Relaxed surfaces of KPd2P4 (I4/mmm)

Miller indices refer to the conventional cell with roughly a = 6.8 Å, c = 6.0 Å. A slab's termination, or an adsorbate's site, needn't be the most stable one. Unless it was free, the lattice is the bulk crystal's, which may come from another functional.

A (211) slab (4 K, 16 P and 8 Pd atoms), relaxed in r2SCAN:
28
Lattice="5.6521 0 0 -1.1755 8.9095 0 0 0 25.1871" pbc="T T F"
P 4.819 3.747 7.932
Pd 4.329 5.954 8.249
K 4.154 0.538 8.263
P 0.853 2.819 8.489
P 0.511 7.293 8.568
Pd 2.795 3.912 9.251
P 2.314 6.28 9.298
P 0.519 8.395 10.47
Pd 1.358 1.846 10.596
P 2.402 7.518 11.084
K -0.003 5.254 11.216
P 3.237 3.016 11.387
Pd 4.302 8.69 11.915
P 5.117 2.116 12.012
P 3.203 4.26 13.175
Pd 2.842 6.595 13.272
P 5.083 3.359 13.801
K 2.671 1.121 13.971
P -0.909 7.767 14.103
Pd 1.31 4.53 14.591
P 0.973 6.89 14.717
P 0.353 0.096 15.889
Pd -0.127 2.464 15.936
P 0.982 7.993 16.619
P 1.815 3.556 16.698
Pd 3.991 0.422 16.938
K 4.166 5.838 16.924
P 3.501 2.629 17.255

A (101) slab (8 K, 32 P and 16 Pd atoms), relaxed in r2SCAN:
56
Lattice="6.8575 0 0 0 8.9868 0 0 0 33.2886" pbc="T T F"
K 0 0.307 7.87
P 3.429 1.426 8.848
P 0 5.939 8.849
Pd 0 3.677 9.304
Pd 3.429 8.173 9.308
P 1.911 2.577 9.973
P 4.946 2.577 9.973
P 1.522 7.055 10
P 5.336 7.055 10
P 3.429 3.78 10.947
P 0 8.245 10.992
Pd 0 1.622 11.093
Pd 3.429 6.115 11.109
K 3.429 0.764 12.232
K 0 5.245 12.234
Pd 3.429 4.303 13.295
Pd 0 8.799 13.315
P 0 2.183 13.421
P 3.429 6.677 13.426
P 1.545 3.357 14.421
P 5.312 3.357 14.421
P 1.885 7.85 14.429
P 4.973 7.85 14.429
P 3.429 0.038 15.438
P 0 4.526 15.438
Pd 3.429 2.422 15.525
Pd 0 6.908 15.53
K 0 1.478 16.641
K 3.429 5.973 16.648
Pd 3.429 0.543 17.759
Pd 0 5.028 17.764
P 3.429 2.925 17.85
P 0 7.412 17.851
P 1.884 4.094 18.868
P 4.974 4.094 18.868
P 1.544 8.587 18.859
P 5.313 8.587 18.859
P 0 0.774 19.863
P 3.429 5.268 19.867
Pd 0 3.148 19.994
Pd 3.429 7.639 19.974
K 3.429 2.206 21.054
K 0 6.687 21.057
Pd 0 1.335 22.179
Pd 3.429 5.828 22.195
P 0 3.671 22.342
P 3.429 8.192 22.296
P 1.907 0.396 23.289
P 4.951 0.396 23.289
P 1.518 4.874 23.316
P 5.34 4.874 23.316
Pd 3.429 3.774 23.984
Pd 0 8.264 23.981
P 3.429 1.512 24.439
P 0 6.025 24.44
K 3.429 7.144 25.418

A (112) slab (5 K, 20 P and 10 Pd atoms), relaxed in r2SCAN:
35
Lattice="5.6521 0 0 0 9.6979 0 0 0 26.6475" pbc="T T F"
P 2.475 1.097 7.693
P 2.475 8.601 7.693
K 1.308 4.849 8.201
Pd 4.247 2.185 8.637
Pd 4.247 7.513 8.637
P 0.624 1.088 8.834
P 0.624 8.61 8.834
P 3.892 3.754 10.268
P 3.892 5.944 10.268
Pd 0.186 2.446 10.829
Pd 0.186 7.251 10.829
K 2.945 0 10.851
P 2.03 3.764 11.419
P 2.03 5.934 11.419
P 5.406 1.092 12.753
P 5.406 8.605 12.753
Pd 1.651 2.41 13.324
K 4.477 4.849 13.324
Pd 1.651 7.288 13.324
P 3.547 1.092 13.894
P 3.547 8.605 13.894
P 1.271 3.764 15.228
P 1.271 5.934 15.228
K 0.356 0 15.796
Pd 3.115 2.446 15.818
Pd 3.115 7.251 15.818
P 5.061 3.754 16.38
P 5.061 5.944 16.38
P 2.677 1.088 17.813
P 2.677 8.61 17.813
Pd 4.707 2.185 18.01
Pd 4.707 7.513 18.01
K 1.993 4.849 18.447
P 0.826 1.097 18.954
P 0.826 8.601 18.954

A (213) slab (14 K, 56 P and 28 Pd atoms), relaxed in r2SCAN:
98
Lattice="11.3043 0 0 -1.4922 14.7587 0 0 0 27.0201" pbc="T T F"
K 11.115 0.31 7.733
P 1.006 3.791 7.792
P 6.647 3.785 7.785
P 0.997 5.958 8.138
P 6.648 5.941 8.164
Pd 2.766 2.558 8.536
Pd 8.434 2.587 8.556
P 4.795 3.609 8.918
P 10.457 3.625 8.93
P 4.793 5.749 9.288
P 10.455 5.767 9.283
Pd 2.764 6.871 9.262
Pd 8.418 6.873 9.265
K -0.185 9.522 9.329
K 5.447 9.534 9.321
P 0.929 13.309 9.329
P 6.587 13.321 9.337
P 8.091 0.711 9.836
P 2.465 0.7 9.853
Pd 2.713 12.133 10.179
Pd 8.375 12.159 10.178
Pd 4.376 1.94 10.633
Pd 10.03 1.931 10.636
P -0.883 13.155 10.583
P 4.756 13.154 10.558
P 6.224 0.533 10.93
P 0.6 0.534 10.97
K 1.47 4.358 11.078
K 7.108 4.355 11.087
P 2.397 8.142 11.13
P 8.043 8.148 11.129
Pd 4.343 6.765 11.477
Pd 9.995 6.772 11.474
P 2.401 10.302 11.532
P 8.044 10.311 11.521
P 0.546 7.952 12.28
P 6.195 7.953 12.285
Pd 4.353 11.5 12.277
Pd 10.002 11.491 12.282
P 0.537 10.09 12.644
P 6.186 10.093 12.643
P 3.917 2.957 12.747
K 1.486 13.936 12.695
K 7.121 13.953 12.696
P 9.569 2.953 12.755
Pd 0.168 1.565 13.084
Pd 5.813 1.556 13.066
P 3.921 5.103 13.147
P 9.565 5.1 13.138
P 2.056 2.777 13.882
P 7.7 2.773 13.873
Pd 0.149 6.311 13.936
Pd 5.808 6.32 13.954
P 2.052 4.923 14.265
P 7.704 4.919 14.273
K 3.008 8.682 14.324
K 8.643 8.699 14.325
P 3.943 12.542 14.377
P 9.592 12.545 14.376
Pd 0.127 11.145 14.738
Pd 5.776 11.135 14.743
P 3.934 14.682 14.736
P 9.583 14.683 14.74
Pd 1.626 1.105 15.546
Pd 7.278 1.112 15.544
P 2.085 12.324 15.499
P 7.728 12.333 15.489
K 4.513 3.522 15.933
K 10.151 3.518 15.942
P 2.086 14.487 15.891
P 7.731 14.493 15.89
P -0.283 7.342 16.05
P 5.397 7.343 16.091
Pd 1.591 5.946 16.384
Pd 7.245 5.936 16.387
P -0.292 9.48 16.437
P 5.373 9.481 16.462
Pd 1.753 10.476 16.842
Pd 7.416 10.502 16.841
P 3.53 7.165 17.184
P 9.156 7.176 17.167
P 1.166 2.109 17.737
P 6.828 2.127 17.732
P 3.542 9.314 17.684
P 9.199 9.326 17.691
K -0.99 13.113 17.691
K 4.682 13.101 17.699
Pd 3.203 1.003 17.755
Pd 8.857 1.006 17.758
P 1.164 4.252 18.09
P 6.826 4.268 18.102
Pd 3.187 5.29 18.464
Pd 8.855 5.318 18.484
P 4.973 1.935 18.856
P 10.624 1.919 18.882
P 4.974 4.092 19.236
P 10.615 4.086 19.229
K 0.506 7.566 19.287

A (312) slab (12 K, 48 P and 24 Pd atoms), relaxed in r2SCAN:
84
Lattice="11.3043 0 0 0.3167 13.9058 0 0 0 25.9854" pbc="T T F"
K 0.22 0.122 7.931
Pd 1.691 10.469 8.212
Pd 7.34 10.454 8.178
P 3.52 11.87 8.229
P 9.177 11.853 8.234
P 2.154 8.231 8.282
P 7.801 8.226 8.276
P 3.847 7.438 9.008
P 9.487 7.428 9.017
P 5.325 10.985 9.132
P 10.967 10.959 9.158
K 1.527 5.146 9.325
K 7.158 5.117 9.267
Pd 11.435 8.631 9.554
Pd 5.781 8.652 9.551
P 4.691 3.006 9.933
P 10.334 3.014 9.937
P 3.507 13.23 9.948
Pd 2.876 1.605 9.979
Pd 8.548 1.594 9.957
P 9.14 13.215 9.955
P 11.006 12.433 10.745
P 5.383 12.461 10.708
P 0.843 2.183 10.892
P 6.508 2.181 10.879
K 2.984 10.292 11.237
K 8.619 10.281 11.228
Pd 4.344 6.857 11.256
Pd 9.991 6.857 11.267
Pd 1.585 13.753 11.296
Pd 7.241 13.767 11.306
P 4.687 4.503 11.568
P 10.333 4.513 11.577
P 0.564 8.163 11.834
P 6.217 8.163 11.831
P 0.905 3.782 12.366
P 6.56 3.774 12.361
P 2.455 7.401 12.604
P 8.104 7.397 12.611
Pd 2.816 5.082 12.931
K 4.169 1.593 12.996
K 9.803 1.599 12.99
Pd 8.463 5.079 12.952
Pd 5.826 12.019 13.033
Pd 11.473 12.016 13.054
P 0.529 9.697 13.381
P 6.184 9.701 13.374
P 2.08 13.316 13.619
P 7.729 13.324 13.625
P 2.42 8.935 14.151
P 8.071 8.935 14.154
P 3.956 12.585 14.409
P 9.601 12.595 14.417
Pd 1.4 3.345 14.689
Pd 7.048 3.331 14.68
K 11.305 6.806 14.748
Pd 4.298 10.241 14.718
Pd 9.944 10.241 14.73
K 5.669 6.817 14.757
P 1.824 1.009 15.093
P 7.464 1.011 15.107
P 3.283 4.665 15.24
P 8.905 4.637 15.277
P 3.638 0.178 16.049
Pd 5.424 1.598 16.029
Pd 11.096 1.587 16.006
P 5.149 3.883 16.031
P 10.781 3.868 16.038
P 9.281 0.187 16.052
Pd 8.508 8.446 16.434
Pd 2.854 8.467 16.432
K 1.458 11.952 16.661
K 7.131 11.981 16.719
P 3.322 6.139 16.827
P 8.964 6.113 16.854
P 4.802 9.67 16.969
P 10.441 9.66 16.977
P 0.831 8.867 17.704
P 6.488 8.872 17.709
P 5.111 5.245 17.751
P 10.769 5.228 17.756
Pd 1.294 6.629 17.774
Pd 6.949 6.644 17.807
K 2.447 3.07 18.054

A (323) slab (8 K, 32 P and 16 Pd atoms), relaxed in r2SCAN:
56
Lattice="8.9868 0 0 -0.7393 11.2004 0 0 0 25.7359" pbc="T T F"
P 1.422 2.637 7.814
P 2.605 0.836 8.09
Pd 8.144 2.627 8.12
K 0.187 6.412 8.098
P 7.256 0.527 8.208
P 7.554 10.022 8.462
Pd 0.837 10.091 8.778
P 5.892 5.919 9.101
K 4.438 9.387 9.229
P 2.6 3.656 9.33
P 7.011 4.06 9.517
Pd 3.648 5.703 9.51
P 3.767 1.848 9.631
Pd 6.119 1.855 9.812
Pd 8.049 8.949 10.563
P 1.44 8.932 10.656
K 0.742 1.385 10.823
P 7.031 6.823 10.75
P 8.231 5.037 11.03
P 2.639 7.125 10.99
Pd 1.596 4.961 11.155
Pd 4.317 0.951 11.807
P 6.676 0.919 11.93
K 5.224 4.526 12.16
P 2.623 10.005 12.158
P 7.102 10.31 12.267
P 3.815 8.211 12.458
Pd 6.174 8.141 12.554
Pd -0.202 4.095 13.182
P 2.157 4.026 13.278
P 7.856 1.927 13.469
P 3.349 2.232 13.578
K 0.748 7.71 13.576
P 0.035 0.117 13.805
Pd 2.395 0.085 13.929
Pd 4.376 7.276 14.581
P 3.333 5.111 14.746
P 6.728 7.199 14.706
K 5.23 10.852 14.913
P 7.928 5.414 14.986
P 4.532 3.305 15.08
Pd 6.91 3.287 15.173
Pd -0.147 10.382 15.924
P 2.205 10.388 16.104
Pd 2.324 6.534 16.225
P 7.947 8.177 16.219
P 3.372 8.581 16.406
K 1.534 2.85 16.507
P 0.08 6.318 16.635
Pd 5.135 2.145 16.958
P 7.405 2.215 17.274
P 8.442 0.51 17.528
P 4.106 0.201 17.646
K 5.785 5.825 17.638
Pd 6.814 9.609 17.616
P 4.55 9.6 17.922

A (314) slab (9 K, 36 P and 18 Pd atoms), relaxed in r2SCAN with the first 25 atoms held:
63
Lattice="5.6521 0 0 2.6677 20.0257 0 0 0 27.2337" pbc="T T F"
P 4.716 12.893 11.671
P 2.428 7.855 11.792
Pd 4.318 6.425 12.003
Pd 2.826 16.438 12.003
P 4.716 15.007 12.214
P 2.428 9.97 12.335
K 5.652 18.786 12.606
P 6.208 7.576 12.878
P 3.921 2.539 12.998
Pd 0.158 1.108 13.21
Pd 4.318 11.121 13.21
P 6.208 9.69 13.421
P 3.921 4.653 13.541
K 7.144 13.469 13.813
P 2.048 2.26 14.084
P 2.428 17.248 14.205
Pd 5.811 5.805 14.416
Pd 4.318 15.818 14.416
P 2.048 4.374 14.627
P 8.081 19.362 14.748
K 2.984 8.153 15.019
P 6.208 16.969 15.291
P 3.921 11.932 15.411
Pd 1.651 0.488 15.623
Pd 5.811 10.501 15.623
K 5.452 0.363 7.832
P 0.981 3.768 8.067
P 0.993 5.9 8.624
Pd 2.753 2.499 8.768
K 3.857 14.934 9.089
P 4.787 3.516 9.209
P 5.057 18.469 9.172
P 4.795 5.62 9.734
Pd 2.758 6.732 9.807
P 2.45 0.537 9.923
Pd 6.85 17.246 9.939
K 5.45 9.343 10.121
P 6.525 13.165 10.4
P 3.246 18.208 10.443
Pd 4.372 1.705 10.802
P 0.591 0.272 11.027
Pd 2.674 11.937 11.135
P 6.571 15.268 11.127
K 1.455 4.075 11.422
P 6.232 19.088 15.879
P 3.889 14.021 15.982
K 4.505 2.871 16.201
P 2.057 11.674 16.494
Pd 5.93 15.01 16.462
P 5.409 6.645 16.625
Pd 1.61 5.236 16.818
P 5.383 8.737 17.185
P 2.071 13.771 17.189
K 3.177 17.52 17.567
P 3.536 6.403 17.709
Pd 1.759 9.716 17.66
Pd 3.214 0.213 17.827
P 1.193 1.347 17.874
P 1.176 3.456 18.402
P 3.55 8.487 18.382
Pd 3.192 4.461 18.878
P 4.984 1.08 18.979
P 4.971 3.195 19.513

A (111) slab (12 K, 48 P and 24 Pd atoms), relaxed in r2SCAN:
84
Lattice="8.9868 0 0 1.4786 16.3302 0 0 0 26.727" pbc="T T F"
K 1.67 16.131 7.865
P 8.987 12.942 8.592
P 5.908 0.59 8.712
P 7.07 2.446 8.715
P 2.644 2.751 8.727
P 2.245 8.932 8.733
P 3.466 10.718 8.666
P 3.796 4.395 8.792
P 8.185 11.101 8.8
Pd 6.063 4.48 9.033
Pd 8.989 8.988 9.013
Pd 3.625 0.707 9.091
Pd 2.259 12.653 9.075
K 0.691 5.327 9.298
K 5.879 13.399 9.429
P 4.622 9.911 10.341
P 8.202 1.748 10.446
P 3.418 8.104 10.365
Pd 6.973 10.014 10.511
P 8.514 16.252 10.457
Pd 4.277 5.906 10.569
Pd 1.579 1.73 10.652
P 6.671 5.96 10.679
P 7.873 7.791 10.651
Pd 9.529 14.138 10.661
P 2.889 14.039 10.774
P 4.052 15.897 10.763
K 5.197 2.384 11.484
K 1.595 10.6 11.546
P 7.871 5.194 12.329
P 9.072 7.011 12.297
Pd 5.132 11.131 12.308
Pd 8.781 3.004 12.425
Pd 2.457 7.093 12.357
P 4.098 13.283 12.436
P 5.251 15.154 12.428
P 2.168 3.056 12.547
P 3.347 4.888 12.501
P 7.455 11.246 12.478
Pd 7.614 15.248 12.471
P 8.589 13.097 12.565
K 5.997 7.733 13.296
K 2.193 15.815 13.431
P 3.364 2.329 14.226
P 4.543 4.162 14.18
P 8.588 10.45 14.162
P 9.721 12.302 14.249
Pd 6.917 4.213 14.302
Pd 9.563 8.3 14.256
P 2.939 8.394 14.299
P 4.092 10.265 14.291
Pd 4.254 0.125 14.37
P 6.626 0.207 14.43
P 7.827 2.024 14.398
Pd 3.058 12.416 14.419
K 1.514 4.834 15.243
K 6.595 12.948 15.181
P 9.027 1.257 16.048
P 4.138 7.65 15.964
P 5.3 9.508 15.953
Pd 5.132 5.488 16.075
Pd 7.648 9.41 16.066
P 9.303 15.756 16.076
Pd 2.435 1.312 16.158
Pd 10.203 13.534 16.216
P 7.496 5.47 16.281
P 8.662 7.295 16.27
P 3.568 13.637 16.386
P 4.771 15.444 16.362
K 2.311 10.149 17.298
K 6.02 1.89 17.429
Pd 3.086 6.51 17.636
Pd 0.648 2.737 17.694
Pd 5.931 10.895 17.652
Pd 8.188 14.56 17.714
P 2.915 2.823 17.935
P 8.992 12.447 17.927
P 4.067 4.466 18
P 8.628 4.771 18.012
P 0.803 6.627 18.015
P 5.945 14.615 17.994
P 8.189 10.606 18.135
P 4.724 12.83 18.061
K 6.52 7.416 18.862

A (110) slab (6 K, 24 P and 12 Pd atoms), relaxed in r2SCAN:
42
Lattice="5.6521 0 0 -0.3167 9.9659 0 0 0 30.1069" pbc="T T F"
K 0.002 0.001 7.888
P 3.233 2.002 8.989
P 4.948 3.036 9.033
P 0.385 6.932 9.033
P 2.101 7.964 8.991
Pd 2.826 0 10.244
Pd 1.28 2.5 10.246
Pd 4.053 7.467 10.248
Pd 5.493 4.984 10.251
P 0.927 0.562 11.531
P 1.738 4.431 11.529
P 3.596 5.536 11.53
P 4.407 9.406 11.532
K 4.14 2.482 12.585
K 1.194 7.484 12.587
P 0.94 0.568 13.714
P 1.723 4.424 13.711
P 3.612 5.54 13.712
P 4.396 9.4 13.714
Pd 2.826 -0.001 15.054
Pd 1.334 2.491 15.052
Pd -0.158 4.983 15.055
Pd 4.002 7.475 15.053
P 3.216 1.934 16.395
P 5.105 3.05 16.396
P 0.235 6.907 16.393
P 2.115 8.041 16.393
K 2.687 4.992 17.522
K 5.317 9.956 17.52
P 3.231 1.939 18.577
P 5.09 3.043 18.578
P 0.249 6.913 18.576
P 2.103 8.034 18.575
Pd 2.774 0.007 19.859
Pd 1.335 2.49 19.856
Pd -0.104 4.975 19.861
Pd 4.002 7.475 19.863
P 0.791 0.543 21.073
P 1.879 4.438 21.074
P 3.595 5.473 21.118
P 4.41 9.476 21.116
K 1.174 7.473 22.219

A (111) slab (6 K, 24 P and 12 Pd atoms), relaxed in r2SCAN with the first 14 atoms held:
42
Lattice="8.9868 0 0 3.7541 8.1651 0 0 0 25.8892" pbc="T T F"
P 7.849 0.567 11.502
P 3.794 6.894 11.502
Pd 8.788 2.752 11.595
Pd 6.171 6.835 11.595
P 3.356 0.854 11.688
P 2.178 2.692 11.688
K 9.726 6.233 12.526
P 4.533 1.609 13.364
P 3.356 3.447 13.364
Pd 6.911 1.549 13.456
P 7.849 3.734 13.549
Pd 4.294 5.632 13.456
P 6.671 5.572 13.549
K 1.479 0.948 14.387
P 3.762 1.222 7.922
P 2.682 2.908 7.922
P 7.073 3.246 7.901
P 5.904 5.07 7.901
Pd 6.034 1.225 8.197
Pd 3.633 4.971 8.197
K 0.614 0.394 8.376
P 8.245 3.997 9.573
P 7.076 5.821 9.573
Pd 10.588 3.957 9.78
Pd 8.018 7.967 9.78
P 11.57 6.114 9.871
P 10.389 7.958 9.871
K 5.221 3.346 10.658
P 9.061 4.507 15.18
P 7.88 6.35 15.18
Pd 5.104 0.346 15.299
Pd 2.446 4.493 15.299
P 7.471 0.317 15.46
P 3.409 6.656 15.46
K 6.016 3.855 16.452
Pd 9.642 3.062 16.848
Pd 6.81 7.482 16.848
P 8.581 1.04 17.2
P 4.01 1.375 17.182
P 2.924 3.069 17.182
P 4.529 7.362 17.2
K 10.232 6.557 18.01

A (332) slab (8 K, 32 P and 16 Pd atoms), relaxed in r2SCAN:
56
Lattice="9.6979 0 0 0 9.971 0 0 0 26.3637" pbc="T T F"
P 1.001 2.91 7.909
P 8.697 2.91 7.909
K 0 9.77 8.004
Pd 2.251 4.717 8.552
Pd 7.447 4.717 8.552
P 1.088 6.688 8.629
P 8.61 6.688 8.629
P 3.848 0.41 9.292
P 5.85 0.41 9.292
K 4.849 7.251 9.382
Pd 2.434 2.238 9.718
Pd 7.264 2.238 9.718
P 3.761 4.168 10.171
P 5.936 4.168 10.171
P 1.085 7.767 10.53
P 8.613 7.767 10.53
K 0 4.716 11.067
Pd 2.402 9.703 11.059
Pd 7.296 9.703 11.059
P 1.086 1.618 11.545
P 8.612 1.618 11.545
P 3.757 5.254 12.055
P 5.941 5.254 12.055
K 4.849 2.153 12.438
Pd 2.439 7.182 12.446
Pd 7.259 7.182 12.446
P 3.752 9.092 12.928
P 5.945 9.092 12.928
P 1.096 2.698 13.436
P 8.601 2.698 13.436
Pd 2.41 4.608 13.917
Pd 7.288 4.608 13.917
K 0 9.637 13.925
P 1.092 6.536 14.309
P 8.606 6.536 14.309
P 3.763 0.201 14.819
P 5.935 0.201 14.819
Pd 2.447 2.087 15.305
Pd 7.251 2.087 15.305
K 4.849 7.075 15.296
P 3.764 4.023 15.833
P 5.934 4.023 15.833
P 1.087 7.623 16.193
P 8.61 7.623 16.193
Pd 2.415 9.552 16.646
Pd 7.283 9.552 16.646
K 0 4.54 16.982
P 1.001 1.409 17.072
P 8.697 1.409 17.072
P 3.761 5.103 17.735
P 5.937 5.103 17.735
Pd 2.598 7.074 17.812
Pd 7.099 7.074 17.812
K 4.849 2.02 18.36
P 3.848 8.88 18.455
P 5.85 8.88 18.455
